Relaxed structures from a DFT study of a single Cu adatom on two layers of pseudomorphic Mo on W(110)

They can include metastable forms and reference structures, such as a clean host or a free molecule. Learned potentials proposed many of the starting structures, and made any amorphous part.

A clean slab (Mo32W48), relaxed in r2SCAN+rVV10 with the first 32 atoms held:
80
Lattice="10.9521 0 0 -3.6507 10.3257 0 0 0 24.4" pbc="T T F"
W 0 0 2
W 2.738 0 2
W 5.476 0 2
W 8.214 0 2
W -0.913 2.581 2
W 1.825 2.581 2
W 4.563 2.581 2
W 7.301 2.581 2
W -1.825 5.163 2
W 0.913 5.163 2
W 3.651 5.163 2
W 6.389 5.163 2
W -2.738 7.744 2
W 0 7.744 2
W 2.738 7.744 2
W 5.476 7.744 2
W 0.913 1.291 4.236
W 3.651 1.291 4.236
W 6.389 1.291 4.236
W 9.127 1.291 4.236
W 0 3.872 4.236
W 2.738 3.872 4.236
W 5.476 3.872 4.236
W 8.214 3.872 4.236
W -0.913 6.454 4.236
W 1.825 6.454 4.236
W 4.563 6.454 4.236
W 7.301 6.454 4.236
W -1.825 9.035 4.236
W 0.913 9.035 4.236
W 3.651 9.035 4.236
W 6.389 9.035 4.236
W 0 0 6.472
W 2.738 0 6.472
W 5.476 0 6.472
W 8.214 0 6.472
W -0.913 2.581 6.472
W 1.825 2.581 6.472
W 4.563 2.581 6.472
W 7.301 2.581 6.472
W -1.825 5.163 6.472
W 0.913 5.163 6.472
W 3.651 5.163 6.472
W 6.389 5.163 6.472
W -2.738 7.744 6.472
W 0 7.744 6.472
W 2.738 7.744 6.472
W 5.476 7.744 6.472
Mo 0.913 1.291 8.703
Mo 3.651 1.291 8.703
Mo 6.389 1.291 8.703
Mo 9.127 1.291 8.703
Mo 0 3.872 8.703
Mo 2.738 3.872 8.703
Mo 5.476 3.872 8.703
Mo 8.214 3.872 8.703
Mo -0.913 6.454 8.703
Mo 1.825 6.454 8.703
Mo 4.563 6.454 8.703
Mo 7.301 6.454 8.703
Mo -1.825 9.035 8.703
Mo 0.913 9.035 8.703
Mo 3.651 9.035 8.703
Mo 6.389 9.035 8.703
Mo 0 0 10.822
Mo 2.738 0 10.822
Mo 5.476 0 10.822
Mo 8.214 0 10.822
Mo -0.913 2.581 10.822
Mo 1.825 2.581 10.822
Mo 4.563 2.581 10.822
Mo 7.301 2.581 10.822
Mo -1.825 5.163 10.822
Mo 0.913 5.163 10.822
Mo 3.651 5.163 10.822
Mo 6.389 5.163 10.822
Mo -2.738 7.744 10.822
Mo 0 7.744 10.822
Mo 2.738 7.744 10.822
Mo 5.476 7.744 10.822

A clean slab (Mo32W48), relaxed in PBEsol with the first 32 atoms held:
80
Lattice="10.9275 0 0 -3.6425 10.3025 0 0 0 24.3451" pbc="T T F"
W 0 0 1.995
W 2.732 0 1.995
W 5.464 0 1.995
W 8.196 0 1.995
W -0.911 2.576 1.995
W 1.821 2.576 1.995
W 4.553 2.576 1.995
W 7.285 2.576 1.995
W -1.821 5.151 1.995
W 0.911 5.151 1.995
W 3.642 5.151 1.995
W 6.374 5.151 1.995
W -2.732 7.727 1.995
W 0 7.727 1.995
W 2.732 7.727 1.995
W 5.464 7.727 1.995
W 0.911 1.288 4.226
W 3.643 1.288 4.226
W 6.374 1.288 4.226
W 9.106 1.288 4.226
W 0 3.863 4.226
W 2.732 3.863 4.226
W 5.464 3.863 4.226
W 8.196 3.863 4.226
W -0.911 6.439 4.226
W 1.821 6.439 4.226
W 4.553 6.439 4.226
W 7.285 6.439 4.226
W -1.821 9.015 4.226
W 0.911 9.015 4.226
W 3.643 9.015 4.226
W 6.374 9.015 4.226
W 0 0 6.456
W 2.732 0 6.456
W 5.464 0 6.456
W 8.196 0 6.456
W -0.911 2.576 6.456
W 1.821 2.576 6.456
W 4.553 2.576 6.456
W 7.285 2.576 6.456
W -1.821 5.151 6.456
W 0.911 5.151 6.456
W 3.642 5.151 6.456
W 6.374 5.151 6.456
W -2.732 7.727 6.456
W 0 7.727 6.456
W 2.732 7.727 6.456
W 5.464 7.727 6.456
Mo 0.911 1.288 8.676
Mo 3.643 1.288 8.676
Mo 6.374 1.288 8.676
Mo 9.106 1.288 8.676
Mo 0 3.863 8.676
Mo 2.732 3.863 8.676
Mo 5.464 3.863 8.676
Mo 8.196 3.863 8.676
Mo -0.911 6.439 8.676
Mo 1.821 6.439 8.676
Mo 4.553 6.439 8.676
Mo 7.285 6.439 8.676
Mo -1.821 9.015 8.676
Mo 0.911 9.015 8.676
Mo 3.643 9.015 8.676
Mo 6.374 9.015 8.676
Mo 0 0 10.777
Mo 2.732 0 10.777
Mo 5.464 0 10.777
Mo 8.196 0 10.777
Mo -0.911 2.576 10.777
Mo 1.821 2.576 10.777
Mo 4.553 2.576 10.777
Mo 7.285 2.576 10.777
Mo -1.821 5.151 10.777
Mo 0.911 5.151 10.777
Mo 3.642 5.151 10.777
Mo 6.374 5.151 10.777
Mo -2.732 7.727 10.777
Mo 0 7.727 10.777
Mo 2.732 7.727 10.777
Mo 5.464 7.727 10.777

A clean slab (Mo32W48), relaxed in RPBE with the first 32 atoms held:
80
Lattice="11.0765 0 0 -3.6922 10.443 0 0 0 24.6772" pbc="T T F"
W 0 0 2.023
W 2.769 0 2.023
W 5.538 0 2.023
W 8.307 0 2.023
W -0.923 2.611 2.023
W 1.846 2.611 2.023
W 4.615 2.611 2.023
W 7.384 2.611 2.023
W -1.846 5.222 2.023
W 0.923 5.222 2.023
W 3.692 5.222 2.023
W 6.461 5.222 2.023
W -2.769 7.832 2.023
W 0 7.832 2.023
W 2.769 7.832 2.023
W 5.538 7.832 2.023
W 0.923 1.305 4.284
W 3.692 1.305 4.284
W 6.461 1.305 4.284
W 9.23 1.305 4.284
W 0 3.916 4.284
W 2.769 3.916 4.284
W 5.538 3.916 4.284
W 8.307 3.916 4.284
W -0.923 6.527 4.284
W 1.846 6.527 4.284
W 4.615 6.527 4.284
W 7.384 6.527 4.284
W -1.846 9.138 4.284
W 0.923 9.138 4.284
W 3.692 9.138 4.284
W 6.461 9.138 4.284
W 0 0 6.544
W 2.769 0 6.544
W 5.538 0 6.544
W 8.307 0 6.544
W -0.923 2.611 6.544
W 1.846 2.611 6.544
W 4.615 2.611 6.544
W 7.384 2.611 6.544
W -1.846 5.222 6.544
W 0.923 5.222 6.544
W 3.692 5.222 6.544
W 6.461 5.222 6.544
W -2.769 7.832 6.544
W 0 7.832 6.544
W 2.769 7.832 6.544
W 5.538 7.832 6.544
Mo 0.923 1.305 8.799
Mo 3.692 1.305 8.799
Mo 6.461 1.305 8.799
Mo 9.23 1.305 8.799
Mo 0 3.916 8.799
Mo 2.769 3.916 8.799
Mo 5.538 3.916 8.799
Mo 8.307 3.916 8.799
Mo -0.923 6.527 8.799
Mo 1.846 6.527 8.799
Mo 4.615 6.527 8.799
Mo 7.384 6.527 8.799
Mo -1.846 9.138 8.799
Mo 0.923 9.138 8.799
Mo 3.692 9.138 8.799
Mo 6.461 9.138 8.799
Mo 0 0 10.927
Mo 2.769 0 10.927
Mo 5.538 0 10.927
Mo 8.307 0 10.927
Mo -0.923 2.611 10.927
Mo 1.846 2.611 10.927
Mo 4.615 2.611 10.927
Mo 7.384 2.611 10.927
Mo -1.846 5.222 10.927
Mo 0.923 5.222 10.927
Mo 3.692 5.222 10.927
Mo 6.461 5.222 10.927
Mo -2.769 7.832 10.927
Mo 0 7.832 10.927
Mo 2.769 7.832 10.927
Mo 5.538 7.832 10.927
